Relaxed structures from a DFT study of the asymmetric 48.9° grain boundary (1 -4 0)/(-10 -2 7) (Σ51) in L12 Al3Li

They can include metastable forms and reference structures, such as a clean host or a free molecule. Learned potentials proposed many of the starting structures, and made any amorphous part.

A form of the boundary (276 Al and 92 Li atoms), relaxed in r2SCAN:
368
Lattice="12.0028 0 -0.0036 0 16.4963 0.0103 1.1348 -1.0535 30.7319" pbc="T T T"
Al 1.975 0.018 0.002
Al 6.001 0 0
Al 7.978 8.261 0
Li 3.98 1.933 0.482
Li 8.02 1.933 0.492
Li 12.004 1.943 0.497
Al 2.009 10.175 0.479
Al 5.997 10.179 0.467
Al 9.99 10.18 0.469
Al 1.997 3.886 0.99
Al 5.998 3.868 0.96
Al 10.014 3.88 0.981
Al 3.998 12.115 0.957
Al 7.996 12.121 0.959
Al 12.002 12.113 0.951
Al 6.003 14.071 1.448
Al 9.997 14.069 1.442
Li 3.997 5.835 1.469
Li 8.007 5.825 1.467
Li 12.008 5.82 1.455
Al 2 14.076 1.458
Al 2.018 7.775 1.948
Al 10.001 7.76 1.926
Al 4.01 16.01 1.944
Al 5.994 7.772 1.955
Al 7.994 16.015 1.957
Al 11.984 16.009 1.964
Al 5.987 1.448 2.418
Li 7.982 9.692 2.426
Li 11.99 9.68 2.392
Al 1.972 1.453 2.483
Al 10.024 1.475 2.5
Li 4.018 9.701 2.454
Al 3.978 3.386 2.922
Al 8.008 3.384 2.908
Al 12.02 3.398 2.934
Al 2.029 11.604 2.883
Al 6.004 11.61 2.886
Al 9.964 11.64 2.91
Li 12.01 13.53 3.295
Li 4.015 13.565 3.331
Al 5.988 5.322 3.35
Al 10.03 5.329 3.399
Al 2.014 5.352 3.408
Li 7.99 13.585 3.354
Al 9.972 15.507 3.842
Al 3.948 7.312 3.938
Al 8.019 7.287 3.899
Al 12.027 7.286 3.859
Al 1.999 15.519 3.886
Al 6.008 15.536 3.888
Li 3.902 0.959 4.379
Li 8.026 1.009 4.409
Al 5.997 9.243 4.435
Al 9.95 9.216 4.362
Al 2.056 9.262 4.401
Li 11.991 1.01 4.504
Al 12.001 11.13 4.741
Al 5.982 2.903 4.781
Al 10.036 2.955 4.945
Al 8.002 11.115 4.891
Al 4.027 11.191 4.934
Al 2.004 2.932 4.952
Li 8.024 4.878 5.219
Al 2.033 13.111 5.221
Al 6.063 13.097 5.221
Li 3.918 4.906 5.33
Li 12.09 4.883 5.257
Al 9.892 13.113 5.341
Al 5.983 6.787 5.616
Al 11.952 14.956 5.598
Al 10.075 6.798 5.748
Al 4.071 14.935 5.785
Al 2.001 6.892 5.958
Li 7.949 15.141 6.06
Al 5.862 0.592 6.167
Al 11.978 8.789 6.161
Li 7.93 8.567 6.568
Li 1.915 0.308 6.666
Li 4.109 8.771 6.727
Al 10.06 10.688 6.749
Al 4.035 2.549 6.769
Al 8.026 2.658 6.825
Al 2.025 10.865 6.818
Al 6.041 10.861 6.91
Li 10.072 0.662 6.957
Al 11.993 2.714 7.003
Al 6.008 4.396 7.009
Al 11.98 12.655 7.032
Al 8.017 12.765 7.394
Al 1.889 4.581 7.45
Al 11.106 5.31 7.711
Al 5.237 13.453 7.725
Li 2.363 13.757 8.025
Li 8.292 5.479 8.108
Al 5.905 7.02 8.178
Al 11.917 15.279 8.162
Al 7.381 0.408 8.298
Al 1.444 8.592 8.297
Li 4.48 -0.044 8.528
Li 10.521 8.221 8.635
Al 2.292 2.137 8.693
Al 3.251 6.672 8.659
Al 8.371 10.332 8.715
Al 9.289 14.982 8.746
Al 3.949 11.406 8.79
Al 9.915 3.206 8.86
Li 11.832 1.343 9.441
Al 5.19 4.756 9.426
Al 5.86 9.574 9.361
Al 7.22 2.885 9.531
Li 1.217 11.136 9.545
Al 11.177 13.031 9.493
Al 0.666 6.278 9.596
Al 6.689 14.541 9.586
Al 7.93 7.74 9.818
Al 1.888 16.031 9.83
Al 8.581 12.602 10.131
Al 9.231 0.939 10.231
Li 2.567 4.378 10.181
Al 3.267 9.146 10.226
Al 9.973 5.763 10.267
Li 3.938 14.02 10.302
Al 4.519 2.362 10.474
Al 10.523 10.61 10.529
Al 11.896 3.835 10.846
Li 5.224 7.233 10.78
Al 5.907 12.064 10.778
Al 11.247 15.509 10.786
Al 0.548 8.735 10.923
Li 6.53 0.499 10.951
Al 7.263 5.303 11.107
Al 1.26 13.594 11.154
Al 1.869 1.913 11.351
Li 7.865 10.141 11.367
Al 2.577 6.779 11.528
Al 8.581 15.029 11.542
Li 9.214 3.374 11.611
Al 3.23 11.61 11.582
Al 3.899 -0.026 11.749
Al 9.922 8.194 11.748
Al 4.571 4.805 12.054
Li 10.559 13.079 12.094
Al 11.214 1.441 12.189
Al 5.22 9.672 12.158
Li 11.908 6.288 12.286
Al 5.899 14.529 12.261
Al 6.562 2.883 12.429
Al 0.571 11.135 12.423
Al 7.251 7.714 12.584
Li 1.254 15.995 12.628
Al 1.875 4.348 12.832
Al 7.877 12.588 12.797
Al 8.546 0.955 12.936
Li 2.551 9.198 12.941
Al 9.244 5.791 13.067
Al 3.246 14.034 13.088
Al 9.898 10.643 13.241
Li 3.881 2.394 13.259
Al 4.565 7.25 13.467
Al 10.561 15.511 13.482
Al 11.222 3.861 13.589
Li 5.238 12.1 13.565
Al 5.886 0.463 13.72
Al 11.905 8.708 13.723
Li 6.584 5.315 13.909
Al 0.585 13.559 13.892
Al 1.217 1.913 14.098
Al 7.228 10.148 14.075
Al 1.891 6.764 14.259
Li 7.879 15.014 14.264
Al 8.558 3.374 14.391
Al 2.576 11.609 14.372
Al 3.23 -0.036 14.525
Li 9.235 8.211 14.522
Al 9.887 13.066 14.743
Al 3.888 4.83 14.753
Li 10.554 1.437 14.906
Al 4.564 9.673 14.895
Al 11.231 6.275 15.034
Al 5.226 14.516 15.032
Al 5.905 2.887 15.174
Li 11.912 11.13 15.175
Al 12.566 -0.517 15.363
Al 6.564 7.731 15.366
Li 1.217 4.332 15.558
Al 7.224 12.575 15.559
Al 7.902 0.946 15.701
Al 1.898 9.187 15.699
Al 8.564 5.789 15.838
Li 2.574 14.025 15.827
Al 3.241 2.396 15.99
Al 9.24 10.632 15.98
Li 3.894 7.251 16.211
Al 9.899 15.498 16.208
Al 4.57 12.088 16.341
Al 10.552 3.853 16.361
Li 5.25 0.448 16.469
Al 11.237 8.698 16.474
Al 11.911 13.549 16.635
Al 5.901 5.314 16.657
Al 12.544 1.903 16.841
Li 6.545 10.147 16.824
Al 1.224 6.754 17.01
Al 7.242 14.999 17.013
Al 1.907 11.601 17.144
Li 7.891 3.362 17.168
Al 2.567 -0.049 17.251
Al 8.563 8.212 17.266
Al 3.23 4.819 17.492
Li 9.247 13.068 17.474
Al 9.882 1.428 17.644
Al 3.885 9.671 17.666
Li 10.577 6.264 17.791
Al 4.582 14.507 17.797
Al 5.251 2.874 17.935
Al 11.253 11.114 17.901
Li 11.874 -0.533 18.105
Al 5.877 7.748 18.149
Al 12.557 4.327 18.31
Al 6.567 12.579 18.304
Li 1.22 9.174 18.447
Al 7.23 0.933 18.471
Al 1.914 14.021 18.544
Li 2.57 2.383 18.639
Al 7.908 5.79 18.575
Al 8.557 10.657 18.679
Al 3.206 7.268 18.985
Al 9.229 15.488 18.984
Li 3.914 12.088 19.121
Al 4.548 0.433 19.191
Al 9.899 3.852 19.151
Al 10.552 8.683 19.205
Li 5.264 5.321 19.366
Al 11.259 13.549 19.382
Al 11.869 1.868 19.579
Al 5.866 10.159 19.626
Al 12.58 6.727 19.81
Li 6.599 14.963 19.782
Al 1.881 -0.047 19.947
Al 1.233 11.627 19.887
Al 7.221 3.398 19.955
Li 7.904 8.229 19.953
Al 2.606 4.852 20.204
Al 8.609 13.1 20.259
Li 9.19 1.442 20.431
Al 9.861 6.316 20.507
Al 3.155 9.699 20.466
Al 3.898 14.523 20.502
Al 4.547 2.86 20.602
Li 10.562 11.084 20.552
Al 11.241 -0.569 20.903
Al 5.199 7.722 20.914
Al 6.44 0.921 21.147
Al 12.462 9.184 21.137
Al 1.952 2.431 21.24
Li 11.911 4.326 21.188
Al 5.909 12.577 21.201
Al 7.939 10.706 21.307
Li 1.297 14.119 21.292
Al 7.268 5.888 21.372
Al 9.18 4.056 21.942
Al 3.214 12.256 21.873
Al 3.839 0.48 21.987
Al 4.757 5.13 22.018
Al 10.836 13.325 22.04
Li 2.608 7.241 22.098
Al 9.878 8.79 22.074
Li 8.649 15.506 22.205
Al 11.684 6.87 22.436
Al 5.748 15.054 22.434
Al 1.211 0.183 22.571
Al 7.223 8.442 22.555
Li 4.836 9.983 22.625
Li 10.765 1.705 22.708
Al 7.892 2.009 23.008
Al 2.023 10.152 23.021
Al 5.111 2.697 23.339
Al 11.24 10.881 23.282
Al 1.148 2.807 23.701
Al 7.12 11.066 23.724
Al 1.135 12.748 23.73
Al 7.088 4.601 23.823
Li 3.057 14.8 23.775
Al 11.103 4.597 23.915
Al 5.103 12.804 23.908
Al 3.069 4.774 23.984
Li 9.019 6.691 24.005
Al 9.093 12.913 23.964
Li 11.213 15.154 24.067
Li 5.199 6.895 24.165
Al 1.15 6.673 24.571
Al 7.266 14.87 24.566
Li 5.18 0.321 24.673
Al 11.128 8.57 24.775
Al 9.057 0.527 24.948
Al 3.054 8.664 24.985
Al 1.177 0.506 25.135
Al 7.146 8.675 25.117
Al 3.236 2.349 25.392
Li 9.211 10.556 25.403
Al 7.066 2.365 25.512
Al 11.096 2.351 25.512
Li 1.038 10.58 25.476
Li 5.104 10.584 25.514
Al 5.126 4.347 25.842
Al 9.102 4.271 25.798
Al 3.093 12.507 25.788
Al 11.124 12.53 25.781
Al 1.127 4.332 25.992
Al 7.146 12.559 25.952
Li 1.138 14.452 26.229
Al 7.131 6.219 26.298
Al 11.073 6.2 26.332
Li 5.102 14.453 26.324
Al 3.179 6.246 26.371
Li 9.226 14.503 26.354
Al 7.12 -0.074 26.845
Al 11.129 -0.057 26.847
Al 5.109 8.175 26.834
Al 9.18 8.15 26.795
Al 3.156 -0.045 26.891
Al 1.101 8.176 26.874
Al 3.099 10.133 27.334
Al 11.115 10.11 27.325
Li 1.118 1.932 27.437
Li 5.139 1.877 27.379
Li 9.113 1.897 27.402
Al 7.141 10.14 27.383
Al 3.164 3.822 27.823
Al 7.124 3.852 27.846
Al 1.108 12.064 27.799
Al 5.12 12.078 27.825
Al 9.15 12.076 27.811
Al 11.1 3.858 27.85
Al 3.104 13.987 28.233
Al 11.157 14.009 28.25
Li 1.139 5.782 28.341
Li 5.147 5.77 28.307
Li 9.111 5.761 28.278
Al 7.141 14.014 28.315
Al 5.134 -0.553 28.776
Al 1.145 -0.547 28.769
Al 9.118 -0.548 28.789
Al 3.127 7.702 28.807
Al 7.135 7.69 28.777
Al 11.11 7.687 28.785
Al 3.131 1.393 29.29
Al 7.125 1.391 29.285
Al 11.128 1.386 29.274
Li 1.121 9.642 29.277
Li 5.121 9.637 29.266
Li 9.132 9.627 29.264
Al 11.131 11.576 29.743
Al 1.127 3.349 29.782
Al 5.132 3.341 29.774
Al 9.13 3.347 29.776
Al 3.114 11.582 29.752
Al 7.13 11.594 29.773
Li 1.124 13.519 30.235
Li 5.108 13.529 30.241
Al 3.139 5.282 30.264
Al 7.131 5.283 30.266
Al 11.119 5.287 30.254
Li 9.148 13.529 30.251
Al 11.153 -1.052 30.721
Al 1.135 7.195 30.732
Al 5.15 7.201 30.733

A form of the boundary (276 Al and 92 Li atoms), relaxed in r2SCAN:
368
Lattice="12.0028 0 -0.008 0 16.4963 0.0027 1.1042 -1.1325 30.6864" pbc="T T T"
Al 6.001 0 0
Al 9.995 0.013 -0.007
Al 0 8.248 0
Al 7.966 8.249 -0.002
Al 4.017 8.252 0.003
Al 1.988 16.488 0.008
Li 3.976 1.935 0.488
Li 8.017 1.942 0.487
Li 12.003 1.942 0.494
Al 2.007 10.178 0.48
Al 6.003 10.182 0.471
Al 9.988 10.184 0.468
Al 1.993 3.874 0.985
Al 5.995 3.869 0.958
Al 10.008 3.878 0.978
Al 4.009 12.116 0.96
Al 7.994 12.124 0.955
Al 11.998 12.119 0.953
Al 6.01 14.073 1.444
Li 3.992 5.832 1.472
Li 8.002 5.828 1.463
Li 12.009 5.817 1.455
Al 2.007 14.07 1.462
Al 9.994 14.08 1.451
Al 9.998 7.756 1.93
Al 4.006 16.008 1.933
Al 8.006 16.024 1.937
Al 2.014 7.77 1.953
Al 5.996 7.767 1.952
Al 11.988 16.01 1.96
Al 5.996 1.447 2.415
Li 7.979 9.698 2.435
Li 11.983 9.68 2.393
Al 1.972 1.452 2.479
Al 10.02 1.474 2.481
Li 4.023 9.701 2.454
Al 3.975 3.383 2.923
Al 7.999 3.385 2.896
Al 12.015 3.383 2.932
Al 2.027 11.602 2.879
Al 6.01 11.624 2.908
Al 9.968 11.646 2.902
Al 5.985 5.322 3.35
Li 11.993 13.546 3.301
Li 4.038 13.56 3.34
Al 2.004 5.338 3.407
Al 10.024 5.33 3.391
Li 7.998 13.597 3.357
Al 3.946 7.303 3.941
Al 8.016 7.277 3.901
Al 12.026 7.279 3.864
Al 2.019 15.515 3.893
Al 6.034 15.527 3.882
Al 9.943 15.565 3.926
Li 3.926 0.952 4.364
Li 8.036 1.007 4.412
Al 2.048 9.25 4.398
Al 5.997 9.249 4.448
Al 9.94 9.223 4.362
Li 11.987 1 4.504
Al 12 11.131 4.731
Al 5.98 2.891 4.772
Al 10.024 2.916 4.946
Al 8.011 11.125 4.897
Al 4.006 11.179 4.924
Al 1.995 2.902 4.958
Li 8.029 4.851 5.224
Al 2.028 13.1 5.211
Li 12.072 4.845 5.251
Li 3.896 4.896 5.331
Al 6.085 13.133 5.264
Al 9.913 13.131 5.297
Al 5.981 6.774 5.613
Al 11.988 14.964 5.585
Al 10.078 6.788 5.748
Al 4.063 14.942 5.761
Al 1.977 6.875 5.946
Al 8.015 15.152 5.9
Al 5.871 0.568 6.142
Al 11.962 8.797 6.161
Li 1.986 0.277 6.638
Li 7.921 8.571 6.561
Li 4.093 8.755 6.724
Al 10.056 10.708 6.749
Al 4.023 2.539 6.775
Al 8 2.62 6.814
Al 1.996 10.841 6.792
Al 10.019 0.629 6.918
Al 6.008 10.861 6.893
Al 11.975 2.618 6.98
Al 5.986 4.379 6.997
Al 11.963 12.677 7.014
Al 1.855 4.551 7.442
Li 7.991 12.757 7.35
Al 11.07 5.226 7.693
Al 5.149 13.45 7.73
Li 2.317 13.752 8.011
Li 8.259 5.427 8.116
Al 11.897 15.334 8.131
Al 7.45 0.302 8.177
Al 5.886 6.984 8.172
Al 1.423 8.555 8.288
Li 4.48 -0.066 8.52
Al 3.232 6.637 8.645
Li 10.515 8.188 8.634
Al 2.245 2.105 8.67
Al 8.381 10.264 8.728
Li 9.302 14.929 8.696
Al 9.869 3.14 8.834
Al 3.91 11.369 8.772
Al 5.843 9.549 9.336
Li 11.776 1.291 9.41
Al 5.159 4.717 9.409
Al 7.176 2.823 9.507
Li 1.178 11.109 9.519
Al 11.164 13.018 9.463
Al 0.642 6.23 9.572
Al 6.687 14.477 9.569
Al 7.918 7.724 9.793
Al 1.881 16.009 9.811
Al 8.557 12.546 10.123
Al 9.198 0.865 10.203
Li 2.546 4.335 10.159
Al 3.25 9.105 10.208
Al 9.949 5.721 10.252
Li 3.928 13.989 10.279
Al 4.498 2.318 10.443
Al 10.513 10.582 10.525
Al 11.872 3.784 10.799
Li 5.206 7.192 10.763
Al 5.878 12.02 10.756
Al 11.225 15.458 10.758
Li 6.516 0.434 10.895
Al 0.534 8.693 10.912
Al 7.242 5.249 11.077
Al 1.239 13.548 11.135
Al 1.845 1.875 11.329
Li 7.848 10.107 11.36
Al 2.554 6.736 11.504
Al 8.56 14.971 11.528
Li 9.192 3.317 11.581
Al 3.206 11.569 11.564
Al 3.877 -0.067 11.719
Al 9.901 8.155 11.739
Al 4.548 4.757 12.03
Al 5.203 9.634 12.138
Li 10.538 13.032 12.068
Al 11.194 1.393 12.162
Al 5.878 14.488 12.233
Li 11.887 6.24 12.261
Al 6.54 2.834 12.403
Al 0.554 11.09 12.412
Al 7.236 7.673 12.56
Li 1.224 15.956 12.603
Al 1.855 4.306 12.806
Al 7.857 12.538 12.777
Al 8.52 0.902 12.91
Li 2.536 9.155 12.925
Al 9.221 5.744 13.04
Al 3.224 13.993 13.06
Li 3.86 2.344 13.232
Al 9.886 10.594 13.233
Al 4.546 7.208 13.448
Al 10.539 15.46 13.465
Al 11.198 3.811 13.556
Li 5.214 12.064 13.55
Al 5.867 0.413 13.692
Al 11.888 8.66 13.709
Li 6.561 5.269 13.88
Al 0.564 13.514 13.874
Al 1.189 1.866 14.069
Al 7.21 10.108 14.059
Al 1.872 6.719 14.235
Li 7.859 14.957 14.236
Al 8.536 3.325 14.362
Al 2.56 11.568 14.355
Al 3.209 -0.081 14.501
Li 9.213 8.162 14.504
Al 3.869 4.781 14.722
Al 9.872 13.016 14.721
Li 10.532 1.392 14.887
Al 4.548 9.633 14.873
Al 11.208 6.228 15.01
Al 5.21 14.476 15.018
Al 5.88 2.841 15.146
Li 11.896 11.084 15.162
Al 12.545 -0.564 15.336
Al 6.543 7.684 15.344
Li 1.19 4.285 15.525
Al 7.207 12.527 15.541
Al 7.876 0.893 15.669
Al 1.878 9.141 15.678
Al 8.539 5.736 15.814
Li 2.555 13.977 15.8
Al 3.215 2.352 15.966
Al 9.218 10.587 15.965
Li 3.873 7.207 16.183
Al 9.878 15.45 16.186
Al 10.527 3.801 16.332
Al 4.551 12.043 16.325
Li 5.228 0.411 16.451
Al 11.215 8.649 16.452
Al 5.876 5.261 16.629
Al 11.897 13.503 16.618
Al 12.522 1.854 16.814
Li 6.526 10.1 16.807
Al 1.199 6.708 16.979
Al 7.22 14.955 16.995
Li 7.873 3.305 17.137
Al 1.889 11.558 17.132
Al 2.547 -0.092 17.222
Al 8.541 8.161 17.239
Al 3.201 4.775 17.454
Li 9.227 13.025 17.455
Al 9.863 1.376 17.628
Al 3.866 9.625 17.647
Li 10.551 6.214 17.762
Al 4.566 14.467 17.777
Al 5.23 2.831 17.91
Al 11.232 11.063 17.881
Li 11.863 -0.587 18.085
Al 5.851 7.695 18.128
Al 12.532 4.279 18.275
Al 6.547 12.535 18.285
Li 1.199 9.129 18.426
Al 7.209 0.881 18.454
Al 7.883 5.735 18.549
Al 1.892 13.976 18.525
Li 2.549 2.337 18.62
Al 8.538 10.612 18.657
Al 3.186 7.214 18.948
Al 9.21 15.436 18.969
Al 9.88 3.8 19.124
Li 3.894 12.052 19.106
Al 4.527 0.398 19.159
Al 10.532 8.633 19.183
Li 5.239 5.262 19.327
Al 11.241 13.494 19.359
Al 11.847 1.82 19.552
Al 5.844 10.12 19.611
Al 12.552 6.676 19.776
Li 6.571 14.935 19.792
Al 1.862 -0.089 19.929
Al 7.209 3.349 19.932
Li 7.88 8.177 19.924
Al 1.215 11.585 19.888
Al 2.573 4.787 20.163
Al 8.588 13.051 20.244
Li 9.158 1.38 20.409
Al 3.137 9.648 20.436
Al 9.837 6.264 20.479
Li 10.541 11.034 20.529
Al 3.888 14.504 20.484
Al 4.529 2.823 20.564
Al 11.205 -0.64 20.876
Al 5.169 7.645 20.894
Al 6.399 0.892 21.118
Al 12.445 9.139 21.115
Al 1.923 2.35 21.224
Li 11.908 4.26 21.169
Al 5.91 12.546 21.18
Al 7.928 10.652 21.278
Li 1.311 14.077 21.278
Al 7.244 5.82 21.352
Al 9.176 4 21.915
Al 3.217 12.229 21.854
Li 3.785 0.44 21.991
Al 4.706 5.104 21.959
Al 9.855 8.732 22.042
Al 10.842 13.264 22.017
Li 2.572 7.181 22.053
Li 8.607 15.434 22.167
Al 11.663 6.814 22.399
Al 7.201 8.385 22.515
Al 5.637 15.067 22.511
Al 1.19 0.035 22.556
Li 4.828 9.942 22.572
Li 10.769 1.616 22.677
Al 7.938 1.918 22.958
Al 2.016 10.142 22.994
Al 11.231 10.817 23.245
Li 5.096 2.611 23.337
Al 1.123 2.692 23.673
Al 7.1 10.99 23.691
Al 1.111 12.751 23.707
Al 7.079 4.507 23.794
Al 3.068 14.739 23.769
Al 11.091 4.528 23.895
Al 3.031 4.661 23.938
Al 5.087 12.748 23.873
Al 9.064 12.829 23.912
Li 8.994 6.614 23.964
Li 11.101 15.091 24.049
Li 5.166 6.798 24.126
Al 1.124 6.571 24.526
Al 7.215 14.801 24.545
Al 11.11 8.493 24.741
Al 5.071 0.216 24.787
Al 9.024 0.427 24.927
Al 3.008 8.581 24.94
Al 1.098 0.405 25.103
Al 7.106 8.595 25.075
Al 3.174 2.237 25.39
Al 7.002 2.236 25.423
Li 1.015 10.524 25.436
Li 9.19 10.472 25.356
Al 11.059 2.269 25.476
Li 5.057 10.517 25.463
Al 3.063 12.453 25.742
Al 11.091 12.467 25.729
Al 5.076 4.243 25.79
Al 9.08 4.189 25.763
Al 7.106 12.478 25.915
Al 1.086 4.238 25.956
Al 7.09 6.12 26.239
Li 1.1 14.369 26.184
Al 3.147 6.146 26.325
Al 11.039 6.119 26.289
Li 5.051 14.362 26.276
Li 9.161 14.417 26.323
Al 9.141 8.066 26.747
Al 3.144 -0.196 26.762
Al 7.053 -0.158 26.806
Al 11.068 -0.146 26.795
Al 1.06 8.09 26.823
Al 5.07 8.092 26.786
Li 5.089 1.771 27.33
Li 9.049 1.809 27.347
Al 3.063 10.038 27.296
Al 7.102 10.047 27.338
Al 11.083 10.031 27.281
Li 1.093 1.823 27.386
Al 3.118 3.723 27.785
Al 7.077 3.745 27.779
Al 11.059 3.766 27.809
Al 1.072 11.985 27.755
Al 5.087 11.983 27.791
Al 9.112 11.986 27.764
Li 9.063 5.668 28.233
Al 3.067 13.895 28.206
Al 11.115 13.917 28.209
Li 1.103 5.689 28.294
Li 5.107 5.671 28.253
Al 7.091 13.922 28.272
Al 5.08 -0.656 28.75
Al 1.099 -0.641 28.727
Al 7.091 7.601 28.735
Al 11.072 7.599 28.734
Al 9.081 -0.639 28.754
Al 3.089 7.612 28.757
Al 3.093 1.288 29.236
Al 7.077 1.296 29.244
Al 11.079 1.299 29.225
Li 5.084 9.54 29.225
Li 9.095 9.537 29.215
Li 1.078 9.551 29.233
Al 1.088 3.249 29.735
Al 5.093 3.245 29.732
Al 9.078 3.253 29.727
Al 3.078 11.491 29.709
Al 7.091 11.5 29.729
Al 11.093 11.494 29.702
Al 3.098 5.185 30.219
Al 7.083 5.186 30.216
Al 11.079 5.191 30.207
Li 5.069 13.427 30.201
Li 9.111 13.434 30.199
Li 13.087 13.426 30.186
